Relaxed point defects in SnHf2O6 (P42/mnm)

Each is one defect in a periodic cell, named by the atoms that it adds and removes. Nearby atoms may have rearranged, and its site needn't be the most stable one. Unless it was free, the lattice is the bulk crystal's, which may come from another functional.

O in place of one Sn atom (Hf16O49Sn7, charge -2), loosely relaxed in r2SCAN:
72
Lattice="9.6336 0 0 0 9.6336 0 0 0 9.6462" pbc="T T T"
O 3.316 3.278 0.012
O 8.13 3.384 0.014
Sn 4.782 4.815 0.027
O 1.484 6.245 0.012
O 6.256 6.239 0.004
O 8.062 8.093 0.009
O 3.816 0.896 1.563
Hf 2.35 2.371 1.619
Hf 7.243 2.372 1.638
O 0.89 3.827 1.602
O 5.712 3.843 1.587
O 3.869 5.717 1.635
O 8.705 5.748 1.599
Hf 2.368 7.26 1.616
Hf 7.256 7.261 1.569
O 5.744 8.708 1.618
O 1.039 8.637 1.805
O 8.551 1.01 1.942
Hf 9.621 9.582 3.144
O 1.483 1.442 3.223
O 3.323 3.306 3.171
Hf 4.856 4.783 3.206
Hf 9.604 4.825 3.224
O 1.496 6.209 3.238
O 6.285 6.246 3.247
Hf 4.795 9.629 3.218
O 6.171 1.528 3.255
O 8.079 3.433 3.257
O 3.412 8.106 3.252
O 8.157 8.101 3.251
Sn 2.396 2.386 4.789
Sn 7.248 2.361 4.835
O 0.905 3.829 4.803
O 3.884 5.715 4.797
Sn 2.42 7.192 4.82
Sn 7.217 7.215 4.834
O 0.98 8.654 4.85
O 5.773 8.716 4.805
O 3.868 0.92 4.851
O 8.705 0.938 4.875
O 5.744 3.829 4.866
O 8.717 5.769 4.851
O 1.515 1.469 6.403
O 3.344 3.364 6.36
O 8.142 3.361 6.442
Hf 0.016 4.8 6.419
Hf 4.821 4.868 6.408
O 1.539 6.179 6.397
O 6.28 6.282 6.416
O 3.448 8.067 6.414
O 8.13 8.192 6.438
Hf 0.09 9.55 6.434
Hf 4.827 9.589 6.426
O 6.343 1.412 6.487
O 1.018 8.568 7.808
Hf 2.47 2.461 7.947
O 3.881 0.938 8.036
O 0.958 3.887 8.039
O 5.718 3.854 8.046
O 8.708 5.735 8.03
Hf 2.378 7.225 8.045
O 5.742 8.676 8.049
O 8.988 1.205 8.062
Hf 7.184 2.479 8.064
O 3.855 5.671 8.052
Hf 7.279 7.256 8.1
O 9.584 0.962 9.362
O 1.334 1.534 9.471
O 6.301 1.447 9.628
Sn -0.001 4.818 9.645
O 3.378 8.124 9.635
Sn 4.821 9.611 9.639

O in place of one Sn atom (Hf16O49Sn7, charge -4), loosely relaxed in r2SCAN:
72
Lattice="9.6336 0 0 0 9.6336 0 0 0 9.6462" pbc="T T T"
O 1.628 1.53 0.021
O 6.267 1.474 0.032
O 3.402 3.374 0.027
O 8.114 3.408 0.028
Sn 4.857 4.822 0.021
Sn 9.63 4.808 0.021
O 1.487 6.253 0.03
O 3.366 8.147 0.016
Sn 4.826 9.616 0.018
O 8.147 8.051 0.053
O 3.903 0.904 1.636
Hf 2.393 2.345 1.592
Hf 7.268 2.381 1.626
O 0.939 3.855 1.61
O 5.76 3.892 1.646
O 8.728 5.731 1.645
O 3.909 5.759 1.623
Hf 7.291 7.24 1.578
Hf 2.384 7.253 1.636
O 5.768 8.683 1.612
O 8.619 1.034 1.861
O 1.053 8.607 1.889
Hf 9.631 0 3.163
Hf 0.035 4.774 3.244
Hf 4.813 4.827 3.23
O 8.154 8.133 3.25
Hf 4.852 9.598 3.241
O 1.495 1.493 3.259
O 6.216 1.505 3.253
O 3.366 3.353 3.261
O 8.134 3.404 3.262
O 1.534 6.195 3.27
O 6.281 6.282 3.253
O 3.445 8.092 3.271
O 3.858 0.879 4.817
Sn 2.443 2.405 4.844
Sn 7.228 2.394 4.832
O 5.788 3.901 4.83
O 8.726 5.712 4.826
Sn 7.233 7.175 4.833
O 8.681 0.953 4.877
O 0.933 3.836 4.859
O 3.892 5.756 4.862
Sn 2.401 7.235 4.853
O 0.965 8.699 4.877
O 5.808 8.719 4.863
Hf 4.809 0.002 6.435
O 1.534 1.471 6.428
O 6.131 1.586 6.393
O 3.386 3.34 6.425
O 8.16 3.343 6.447
Hf 0.003 4.811 6.447
O 1.531 6.185 6.426
O 6.308 6.269 6.449
O 8.246 8.024 6.354
O 3.419 8.115 6.435
Hf 0.031 0.002 6.53
Hf 4.848 4.817 6.459
O 7.989 0.415 7.72
O 1.006 8.561 7.822
Hf 7.25 2.354 8.05
O 5.74 8.677 8.046
O 3.904 0.921 8.067
Hf 2.397 2.374 8.103
O 0.941 3.869 8.068
O 5.785 3.851 8.062
O 3.9 5.728 8.057
O 8.728 5.749 8.059
Hf 2.377 7.237 8.057
Hf 7.346 7.341 8.081
O 9.086 1.304 8.244
O 6.302 6.269 9.635

O in place of one Sn atom (Hf16O49Sn7, charge -6), loosely relaxed in r2SCAN:
72
Lattice="9.6336 0 0 0 9.6336 0 0 0 9.6462" pbc="T T T"
Sn 4.819 0.007 0.049
Sn 0.037 4.819 0.035
Sn 4.802 4.759 0.018
O 8.219 3.345 0.092
O 6.289 6.217 0.122
O 3.345 8.184 0.094
O 1.638 1.383 0.2
Hf 2.492 2.391 1.591
Hf 7.249 2.364 1.605
O 1.014 3.895 1.618
O 3.839 5.721 1.587
Hf 2.333 7.234 1.623
Hf 7.351 7.312 1.577
O 5.811 8.722 1.63
O 3.989 0.949 1.692
O 5.691 3.836 1.664
O 8.795 5.786 1.657
O 8.552 0.965 1.897
O 0.969 8.54 1.908
Hf 0.023 0.014 3.216
O 1.528 1.476 3.246
O 8.194 3.408 3.205
O 6.251 6.361 3.208
O 6.242 1.517 3.287
O 3.377 3.359 3.318
Hf 0.098 4.767 3.259
Hf 4.757 4.923 3.251
O 1.589 6.191 3.312
O 3.467 8.094 3.252
O 8.157 8.13 3.3
Hf 4.892 9.593 3.31
O 5.873 4.03 4.676
Sn 7.259 2.478 4.8
O 8.75 5.712 4.796
O 3.967 0.879 4.866
O 8.676 0.988 4.862
Sn 2.471 2.343 4.859
O 0.948 3.834 4.886
O 3.885 5.71 4.921
Sn 7.23 7.133 4.858
Sn 2.451 7.295 4.895
O 0.912 8.669 4.885
O 5.89 8.744 4.913
O 1.529 1.319 6.299
O 5.841 2.174 6.337
O 8.165 3.435 6.393
O 6.291 6.155 6.411
O 3.513 8.187 6.42
O 3.273 3.28 6.503
Hf 4.927 4.476 6.487
Hf 0.042 4.876 6.461
O 1.541 6.247 6.463
O 8.267 7.87 6.46
Hf 9.429 0.005 6.631
Hf 5.152 0.19 6.551
O 7.268 0.458 7.124
O 1.067 8.634 7.801
O 9.358 1.532 7.979
Hf 7.449 2.262 7.999
O 3.971 5.692 8.01
Hf 2.505 7.347 8.008
O 3.888 0.909 8.076
Hf 2.029 2.132 8.093
O 0.977 3.911 8.066
O 8.679 5.673 8.101
Hf 7.159 7.15 8.097
O 5.582 8.502 8.146
O 5.911 3.883 8.184
O 6.334 1.437 9.634
O 3.33 3.309 9.611
O 1.505 6.284 9.626
O 8.068 8.061 9.576

O in place of one Sn atom (Hf16O49Sn7, charge -1, atomic moments summing to 0.9 μB), loosely relaxed in r2SCAN:
72
Lattice="9.6336 0 0 0 9.6336 0 0 0 9.6462" pbc="T T T"
O 3.291 3.283 0.006
O 8.141 3.366 0.012
Sn 4.767 4.839 0.029
Sn 9.633 4.814 0.002
O 1.479 6.245 0.006
O 6.257 6.245 0.003
O 8.065 8.108 0.002
O 3.815 0.91 1.574
Hf 7.222 2.385 1.643
O 0.904 3.821 1.599
O 5.701 3.848 1.583
O 3.86 5.712 1.644
O 8.703 5.744 1.603
Hf 2.357 7.257 1.61
Hf 7.261 7.267 1.559
O 5.735 8.704 1.616
Hf 2.432 2.443 1.689
O 8.619 1.05 1.812
O 1.018 8.644 1.769
Hf 9.615 9.61 3.099
O 1.49 1.452 3.215
O 3.344 3.325 3.217
Hf 4.889 4.818 3.216
Hf 9.601 4.819 3.225
O 1.489 6.212 3.235
O 6.295 6.264 3.249
O 3.4 8.109 3.247
O 8.149 8.137 3.234
Hf 4.798 9.614 3.224
O 6.212 1.495 3.252
O 8.085 3.413 3.261
O 3.864 0.928 4.848
Sn 2.379 2.372 4.809
O 0.911 3.829 4.811
O 3.892 5.721 4.801
O 8.708 5.763 4.848
Sn 2.42 7.182 4.812
Sn 7.23 7.232 4.83
O 0.974 8.655 4.811
O 5.763 8.708 4.817
O 8.71 0.938 4.851
Sn 7.249 2.354 4.851
O 5.759 3.835 4.867
O 1.494 1.471 6.426
O 3.352 3.362 6.366
Hf 0.007 4.804 6.423
Hf 4.835 4.886 6.4
O 1.525 6.188 6.394
O 6.288 6.285 6.408
O 3.427 8.076 6.403
O 8.137 8.197 6.438
Hf 0.103 9.524 6.369
Hf 4.817 9.587 6.431
O 6.339 1.412 6.501
O 8.161 3.322 6.473
O 1.015 8.586 7.8
Hf 2.488 2.495 7.928
O 3.845 0.934 8.048
O 0.956 3.874 8.045
O 3.857 5.678 8.041
O 8.703 5.734 8.034
Hf 2.373 7.228 8.045
Hf 7.137 2.499 8.083
O 5.7 3.852 8.06
Hf 7.272 7.259 8.099
O 5.729 8.679 8.05
O 9.026 1.141 8.188
O 0.05 0.786 9.343
O 1.232 1.48 9.484
O 6.283 1.45 9.636
O 3.363 8.127 9.638
Sn 4.805 9.612 9.645

O in place of one Sn atom (Hf16O49Sn7, charge -3, atomic moments summing to 0.9 μB), loosely relaxed in r2SCAN:
72
Lattice="9.6336 0 0 0 9.6336 0 0 0 9.6462" pbc="T T T"
O 1.593 1.523 0.01
O 6.244 1.506 0.035
O 3.393 3.362 0.014
O 8.116 3.403 0.041
Sn 0.02 4.798 0.023
Sn 4.792 4.845 0.045
O 6.274 6.245 0.012
O 1.489 6.254 0.023
O 8.11 8.044 0.006
O 3.379 8.145 0.021
Sn 4.837 9.612 0.021
O 3.902 0.9 1.632
Hf 2.387 2.337 1.577
O 0.937 3.848 1.619
O 5.744 3.885 1.626
O 8.737 5.735 1.633
Hf 7.298 7.248 1.575
Hf 2.375 7.259 1.637
O 5.784 8.695 1.617
Hf 7.251 2.381 1.656
O 3.884 5.75 1.654
O 8.61 1.026 1.812
O 1.028 8.607 1.855
Hf 9.618 0.014 3.123
O 1.501 1.47 3.248
Hf 0.027 4.785 3.244
Hf 4.839 4.794 3.226
O 6.296 6.263 3.249
O 8.163 8.131 3.247
Hf 4.847 9.605 3.242
O 6.231 1.503 3.276
O 3.37 3.336 3.253
O 8.128 3.402 3.278
O 1.519 6.207 3.271
O 3.427 8.113 3.27
O 3.896 0.896 4.84
Sn 2.45 2.393 4.832
O 3.885 5.747 4.834
O 8.733 5.725 4.844
Sn 2.422 7.211 4.84
Sn 7.238 7.179 4.829
O 0.973 8.661 4.848
O 8.686 0.945 4.89
Sn 7.24 2.392 4.861
O 0.934 3.825 4.853
O 5.769 3.872 4.864
O 5.807 8.7 4.853
O 1.558 1.431 6.406
O 3.37 3.343 6.427
Hf 0.032 4.797 6.444
Hf 4.787 4.846 6.434
O 1.527 6.207 6.429
O 6.285 6.262 6.426
O 3.42 8.109 6.431
O 8.209 8.058 6.396
Hf 0.097 9.538 6.427
Hf 4.835 9.606 6.44
O 6.235 1.519 6.459
O 8.137 3.368 6.473
O 8.141 0.516 7.923
O 1.013 8.604 7.851
O 9.139 1.446 8.046
O 3.916 0.91 8.062
Hf 2.405 2.347 8.097
Hf 7.136 2.501 8.1
O 0.947 3.852 8.064
O 5.737 3.895 8.068
O 3.887 5.745 8.06
O 8.722 5.714 8.061
Hf 7.292 7.233 8.088
Hf 2.381 7.252 8.074
O 5.784 8.691 8.057

O in place of one Sn atom (Hf16O49Sn7, charge -5, atomic moments summing to 0.9 μB), loosely relaxed in r2SCAN:
72
Lattice="9.6336 0 0 0 9.6336 0 0 0 9.6462" pbc="T T T"
Sn 0.038 4.802 0.029
Sn 4.835 4.758 0.023
O 8.179 3.367 0.063
O 6.327 6.183 0.121
O 3.326 8.194 0.103
Sn 4.834 9.611 0.059
O 1.639 1.436 0.152
Hf 2.478 2.387 1.598
Hf 7.26 2.356 1.598
O 1.008 3.891 1.622
O 3.861 5.718 1.602
O 8.807 5.789 1.645
Hf 2.349 7.236 1.639
Hf 7.356 7.302 1.592
O 5.806 8.698 1.646
O 3.98 0.948 1.673
O 5.709 3.831 1.665
O 8.593 1 1.896
O 0.974 8.539 1.909
Hf 0.039 0.023 3.206
O 8.174 3.442 3.199
Hf 4.801 4.888 3.24
O 6.305 6.306 3.227
O 1.544 1.481 3.251
O 6.245 1.523 3.269
O 3.389 3.359 3.31
Hf 0.09 4.793 3.255
O 1.576 6.2 3.317
O 3.452 8.11 3.254
O 8.179 8.141 3.295
Hf 4.877 9.612 3.297
Sn 7.282 2.487 4.773
O 5.811 3.973 4.775
O 8.767 5.735 4.826
O 3.933 0.86 4.872
O 8.676 0.984 4.875
Sn 2.486 2.361 4.864
O 0.957 3.832 4.87
O 3.885 5.755 4.893
Sn 7.265 7.166 4.852
Sn 2.428 7.299 4.883
O 0.936 8.702 4.896
O 5.863 8.708 4.872
O 1.542 1.386 6.35
O 5.983 1.91 6.28
O 8.152 3.435 6.391
O 6.291 6.232 6.403
O 3.493 8.155 6.427
Hf 5.027 0.021 6.531
O 3.352 3.299 6.487
Hf 4.839 4.713 6.481
Hf 0.059 4.83 6.46
O 1.547 6.239 6.464
O 8.255 7.956 6.483
Hf 9.501 0.021 6.61
O 7.069 0.421 7.119
O 1.077 8.655 7.811
O 9.191 1.455 7.965
Hf 7.397 2.289 8.01
O 3.921 0.9 8.079
Hf 2.195 2.191 8.103
O 0.984 3.88 8.07
O 5.859 3.887 8.094
O 3.953 5.746 8.056
O 8.703 5.681 8.086
Hf 7.197 7.14 8.117
Hf 2.456 7.333 8.051
O 5.556 8.428 8.175
O 6.328 1.431 9.643
O 3.369 3.319 9.612
O 1.501 6.277 9.633
O 8.055 8.086 9.591

O in place of one Sn atom (Hf16O49Sn7, charge +1, atomic moments summing to 0.8 μB), loosely relaxed in r2SCAN:
72
Lattice="9.6336 0 0 0 9.6336 0 0 0 9.6462" pbc="T T T"
O 3.299 3.287 0.009
O 8.118 3.358 0.007
Sn 9.621 4.794 0
Sn 4.75 4.865 0.017
O 1.468 6.236 0.008
O 6.26 6.246 0
O 8.064 8.143 0.011
O 3.825 0.909 1.565
Hf 7.103 2.438 1.601
O 0.924 3.817 1.589
O 5.682 3.88 1.582
O 3.844 5.73 1.637
O 8.697 5.727 1.606
Hf 2.349 7.248 1.598
Hf 7.262 7.25 1.565
O 5.74 8.689 1.617
Hf 2.464 2.456 1.702
O 0.963 8.641 1.731
O 8.72 1.237 1.927
O 1.514 1.429 3.218
O 6.188 1.505 3.234
O 3.353 3.335 3.229
O 8.142 3.313 3.21
Hf 0.001 4.805 3.216
Hf 4.86 4.853 3.23
O 1.485 6.219 3.238
O 6.297 6.277 3.241
O 3.358 8.121 3.238
O 8.163 8.152 3.226
Hf 0.047 9.563 3.184
Hf 4.793 9.609 3.224
O 3.864 0.916 4.85
O 8.711 0.922 4.848
Sn 7.237 2.328 4.839
Sn 2.39 2.365 4.817
O 0.917 3.818 4.813
O 5.785 3.853 4.834
O 3.895 5.735 4.818
O 8.697 5.733 4.821
Sn 2.422 7.177 4.823
Sn 7.237 7.23 4.827
O 0.979 8.661 4.832
O 5.758 8.7 4.813
O 1.503 1.46 6.438
O 3.377 3.358 6.355
Hf 9.628 4.789 6.419
Hf 4.866 4.872 6.405
O 1.504 6.195 6.396
O 6.31 6.284 6.417
O 3.404 8.084 6.42
O 8.15 8.195 6.437
Hf 0.092 9.546 6.401
Hf 4.813 9.589 6.434
O 6.334 1.401 6.492
O 8.154 3.307 6.456
O 0.997 8.587 7.834
Hf 2.516 2.511 7.922
O 0.949 3.857 8.044
O 3.85 5.681 8.024
O 8.702 5.73 8.037
Hf 2.364 7.205 8.044
O 3.851 0.931 8.059
Hf 7.132 2.501 8.06
O 5.693 3.849 8.065
Hf 7.279 7.253 8.097
O 5.733 8.662 8.051
O 9.021 1.145 8.17
O 0.026 0.844 9.343
O 1.207 1.469 9.457
O 6.316 1.412 9.638
O 3.349 8.12 9.638
Sn 4.804 9.591 9.645

Hf in place of one O atom (Hf17O47Sn8, charge +2), loosely relaxed in r2SCAN:
72
Lattice="9.6336 0 0 0 9.6336 0 0 0 9.6462" pbc="T T T"
O 6.261 1.447 0.001
Hf 0.032 2.094 -0.001
O 3.417 3.419 0.002
Sn 4.891 4.875 0
O 6.34 6.297 0
O 1.437 6.366 0
O 8.239 8.07 0.001
O 3.224 8.217 0
Sn 0.431 9.059 0.001
Sn 4.78 9.602 0
O 0.794 3.708 1.431
O 3.909 0.964 1.597
O 5.692 3.881 1.62
O 3.938 5.767 1.589
Hf 7.234 7.285 1.628
O 5.713 8.681 1.587
O 8.774 1.217 1.655
Hf 7.041 2.395 1.673
Hf 2.642 2.515 1.654
O 8.708 5.805 1.668
Hf 2.473 7.153 1.677
O 0.908 8.446 1.9
Hf 0.012 0.086 3.224
O 1.542 1.495 3.162
O 8.06 3.413 3.213
Hf 9.614 4.752 3.228
O 1.555 6.112 3.229
O 6.343 6.309 3.238
O 3.353 8.133 3.247
O 8.104 8.292 3.218
Hf 4.798 9.584 3.248
O 6.255 1.446 3.258
O 3.321 3.472 3.291
Hf 4.855 4.904 3.261
O 3.87 0.939 4.823
O 8.726 1.031 4.824
Sn 2.399 2.4 4.824
Sn 7.218 2.438 4.824
O 0.847 3.773 4.822
O 5.739 3.888 4.824
O 3.934 5.85 4.822
O 8.762 5.782 4.823
Sn 2.339 7.203 4.823
Sn 7.285 7.274 4.824
O 0.924 8.722 4.824
O 5.738 8.68 4.823
Hf 0.011 0.087 6.423
O 6.255 1.446 6.388
O 8.061 3.414 6.434
O 3.317 3.474 6.355
Hf 9.615 4.752 6.417
Hf 4.853 4.904 6.386
O 1.556 6.112 6.416
O 6.34 6.31 6.409
O 3.352 8.133 6.398
O 8.104 8.292 6.428
Hf 4.798 9.583 6.399
O 1.542 1.494 6.486
O 0.908 8.446 7.747
O 3.911 0.964 8.049
O 8.773 1.215 7.993
Hf 7.041 2.396 7.974
Hf 2.644 2.514 7.995
O 5.689 3.879 8.025
O 8.708 5.805 7.977
Hf 2.473 7.154 7.968
Hf 7.234 7.284 8.019
O 3.938 5.767 8.058
O 5.713 8.681 8.059
O 0.796 3.71 8.215
O 8.055 3.44 9.644
Sn 9.536 5.042 9.645

Hf in place of one O atom (Hf17O47Sn8, charge +4), loosely relaxed in r2SCAN:
72
Lattice="9.6336 0 0 0 9.6336 0 0 0 9.6462" pbc="T T T"
Sn 0.088 0.073 0.038
O 1.58 1.504 0.029
O 8.165 3.287 0.047
Sn 0.008 4.75 0.017
O 1.487 6.22 0.082
O 8.198 8.24 0.11
Hf 2.717 2.544 1.438
Hf 7.041 2.413 1.532
O 5.732 3.886 1.528
O 8.641 5.735 1.472
Hf 7.117 7.194 1.517
O 3.928 0.95 1.596
O 3.954 5.789 1.587
Hf 2.514 7.225 1.566
O 1.029 8.744 1.585
O 5.75 8.684 1.614
O 0.873 3.678 1.771
O 8.982 1.092 1.89
O 3.48 3.333 3.128
O 6.331 1.461 3.225
O 8.017 3.516 3.209
Hf 4.839 4.83 3.218
O 6.384 6.21 3.222
O 1.358 6.524 3.23
O 8.331 7.74 3.246
O 3.336 8.202 3.237
Hf 4.831 9.606 3.226
Hf 0.088 2.533 3.256
Hf 9.322 5.488 3.325
Hf 0.038 9.124 3.263
O 0.622 4.03 4.54
O 8.918 1.048 4.563
Sn 2.542 2.203 4.732
O 3.916 5.796 4.763
O 5.76 8.659 4.774
O 4.057 0.905 4.884
Sn 7.052 2.404 4.875
O 5.717 3.898 4.863
Sn 2.489 7.242 4.87
Sn 7.055 7.166 4.931
O 1.004 8.693 4.936
O 8.559 5.846 5.102
O 3.25 3.365 6.301
O 8.212 3.238 6.372
Hf 4.741 4.837 6.444
O 1.515 6.2 6.379
O 8.088 8.285 6.368
Hf 9.613 0.056 6.489
O 6.391 1.347 6.45
O 1.432 1.456 6.48
Hf 0.038 4.744 6.46
O 3.374 8.128 6.487
Hf 4.878 9.529 6.496
O 6.194 6.332 6.558
Hf 2.428 2.373 7.942
O 3.923 0.943 8.017
Hf 7.246 2.418 8.03
O 5.756 3.855 7.99
O 3.818 5.736 8.047
O 8.749 5.742 8.037
Hf 2.325 7.171 8.036
Hf 7.366 7.291 8.029
O 0.872 8.662 8.037
O 8.727 0.957 8.13
O 0.936 3.837 8.088
O 5.822 8.685 8.109
O 3.417 3.421 9.53
O 6.289 1.429 9.632
Sn 4.87 4.885 9.571
O 6.322 6.306 9.566
O 3.325 8.162 9.605
Sn 4.806 9.598 9.621

Hf in place of one O atom (Hf17O47Sn8, charge +6), loosely relaxed in r2SCAN:
72
Lattice="9.6336 0 0 0 9.6336 0 0 0 9.6462" pbc="T T T"
Sn 0.09 0.059 0.033
Sn 9.595 4.763 0.008
O 1.461 6.218 0.045
O 8.119 3.284 0.126
O 8.201 8.25 0.084
O 1.581 1.55 0.162
Hf 2.78 2.637 1.385
Hf 6.947 2.336 1.509
O 8.636 5.755 1.491
Hf 2.516 7.202 1.541
Hf 7.096 7.224 1.516
O 3.957 1.026 1.593
O 5.567 3.759 1.571
O 3.856 5.662 1.587
O 1.053 8.733 1.568
O 5.756 8.738 1.607
O 0.867 3.734 1.813
O 8.962 1.015 1.86
Hf 0.006 2.457 3.178
O 8.048 3.469 3.194
Hf 4.815 4.862 3.238
Hf 9.437 5.384 3.245
O 6.27 6.244 3.209
O 1.357 6.547 3.233
O 8.295 7.708 3.239
O 3.373 8.148 3.213
Hf 0.045 9.019 3.243
Hf 4.788 9.606 3.233
O 6.343 1.44 3.261
O 3.271 3.276 3.252
O 9.038 0.993 4.505
O 0.824 3.751 4.58
O 3.906 0.963 4.837
O 3.858 5.72 4.802
O 5.758 8.696 4.785
Sn 6.996 2.401 4.898
O 5.627 3.855 4.854
Sn 2.506 7.229 4.869
Sn 7.099 7.19 4.89
O 1.062 8.698 4.908
Sn 2.712 2.576 5.011
O 8.588 5.745 4.984
O 1.487 1.574 6.3
O 8.207 3.222 6.313
O 8.171 8.284 6.346
Hf 0.037 0.063 6.441
O 1.492 6.187 6.381
O 6.35 1.365 6.482
Hf 0.006 4.759 6.469
Hf 4.841 4.926 6.507
O 6.272 6.363 6.512
O 3.385 8.109 6.468
Hf 4.833 9.553 6.483
O 3.329 3.491 6.617
O 3.832 0.901 8.02
Hf 2.328 2.312 8.023
Hf 7.292 2.437 8.028
O 5.853 3.918 8.014
O 8.712 5.727 8.014
Hf 2.341 7.169 8.024
Hf 7.363 7.33 8.024
O 0.974 8.766 8.02
O 8.85 1.032 8.098
O 0.828 3.765 8.097
O 3.894 5.824 8.068
O 5.797 8.681 8.064
O 3.41 3.442 9.424
O 6.29 1.401 9.554
Sn 4.885 4.883 9.574
O 6.326 6.314 9.586
O 3.34 8.143 9.623
Sn 4.787 9.592 9.603

Hf in place of one O atom (Hf17O47Sn8, charge -2), loosely relaxed in r2SCAN:
72
Lattice="9.6336 0 0 0 9.6336 0 0 0 9.6462" pbc="T T T"
O 6.306 1.395 0.03
O 3.388 3.463 0.007
Sn 0.049 4.703 0.048
O 7.987 8.16 0.01
O 1.576 6.126 0.053
O 8.721 5.89 1.381
O 3.781 0.792 1.546
Hf 2.547 2.4 1.533
O 5.819 3.954 1.499
Hf 7.108 7.191 1.478
O 1.094 8.613 1.548
Hf 7.144 2.404 1.608
Hf 2.499 7.176 1.574
O 0.886 3.71 1.75
O 4.035 5.829 1.651
O 5.701 8.638 1.652
O 8.593 1.102 2.341
O 8.132 3.748 2.848
O 5.958 1.592 3.009
O 3.578 3.296 3.058
Hf 4.735 0.035 3.206
Hf 4.933 4.73 3.199
O 1.422 6.291 3.167
O 8.283 7.9 3.18
Hf 0.199 9.201 3.175
Hf 9.212 5.458 3.294
O 6.484 6.179 3.252
O 3.333 8.12 3.256
Hf 0.076 2.494 3.404
O 0.42 4.144 4.626
O 9.575 0.941 4.688
Sn 2.508 2.32 4.806
O 3.953 5.726 4.751
Sn 2.486 7.081 4.834
O 5.763 8.776 4.779
O 3.92 0.866 4.876
Sn 7.101 2.299 4.927
O 5.764 3.904 4.866
Sn 7.099 7.32 4.876
O 0.986 8.396 4.862
O 8.592 6.022 5.1
O 3.384 3.391 6.402
Hf 4.856 4.812 6.449
O 1.569 6.126 6.416
O 3.349 8.094 6.445
O 8.089 8.311 6.388
Hf 0.173 9.58 6.441
Hf 9.569 4.812 6.483
O 6.208 6.37 6.458
Hf 4.774 9.59 6.504
O 1.678 1.285 6.649
O 6.081 1.504 6.583
O 8.047 3.547 6.626
O 8.64 1.043 7.598
Hf 2.496 2.443 8.024
Hf 7.225 2.396 8.04
O 0.952 3.858 8.041
O 3.869 5.751 8.017
Hf 2.352 7.152 8.043
Hf 7.328 7.278 8.01
O 0.894 8.559 8.043
O 3.924 0.919 8.107
O 5.729 3.878 8.053
O 8.789 5.836 8.111
O 5.754 8.656 8.056
O 6.259 6.28 9.543
Sn 9.557 0.237 9.62
O 1.652 1.571 9.597
O 8.211 3.273 9.642
Sn 4.819 4.871 9.612
O 3.397 8.079 9.593
Sn 4.839 9.57 9.643

Hf in place of one O atom (Hf17O47Sn8, charge +3, atomic moments summing to 0.7 μB), loosely relaxed in r2SCAN:
72
Lattice="9.6336 0 0 0 9.6336 0 0 0 9.6462" pbc="T T T"
O 6.249 1.441 0.001
O 3.378 3.401 0.001
Sn 4.884 4.875 0
Sn 9.55 5.064 0
O 6.344 6.302 0
O 1.443 6.372 0
O 8.271 8.088 0.001
O 3.216 8.224 0
Sn 0.458 9.071 0
Sn 4.77 9.603 0
O 0.814 3.675 1.409
O 3.886 0.971 1.597
O 8.774 1.215 1.618
O 5.672 3.867 1.615
O 3.928 5.75 1.591
Hf 7.238 7.296 1.619
O 5.709 8.683 1.587
Hf 7.017 2.378 1.679
Hf 2.679 2.566 1.721
O 8.706 5.791 1.665
Hf 2.476 7.153 1.68
O 0.912 8.456 1.893
O 1.534 1.512 3.138
Hf 0.006 0.086 3.222
O 8.061 3.399 3.201
Hf 9.596 4.755 3.235
O 1.546 6.106 3.224
O 6.36 6.32 3.233
O 8.111 8.297 3.215
Hf 4.788 9.574 3.248
O 6.247 1.438 3.266
O 3.357 3.459 3.319
Hf 4.884 4.926 3.266
O 3.349 8.122 3.251
O 3.848 0.927 4.823
O 8.733 1.034 4.824
Sn 2.377 2.376 4.824
Sn 7.22 2.435 4.824
O 0.851 3.769 4.823
O 5.762 3.906 4.824
O 3.936 5.844 4.823
O 8.757 5.775 4.823
Sn 2.33 7.193 4.823
Sn 7.29 7.292 4.823
O 0.924 8.735 4.824
O 5.733 8.679 4.823
O 3.356 3.459 6.327
Hf 0.007 0.086 6.424
O 6.246 1.438 6.379
O 8.061 3.4 6.447
Hf 9.596 4.756 6.41
Hf 4.883 4.927 6.381
O 1.546 6.106 6.422
O 6.359 6.321 6.414
O 3.348 8.123 6.395
O 8.112 8.297 6.431
Hf 4.788 9.574 6.398
O 1.534 1.512 6.51
O 0.911 8.455 7.753
Hf 2.681 2.566 7.927
O 3.887 0.972 8.05
O 8.773 1.212 8.029
Hf 7.016 2.378 7.968
O 5.669 3.865 8.031
O 8.707 5.792 7.981
Hf 2.476 7.153 7.966
Hf 7.239 7.297 8.028
O 3.929 5.75 8.055
O 5.71 8.684 8.06
O 0.815 3.676 8.237
Hf 0.014 2.128 9.644
O 8.056 3.411 9.645
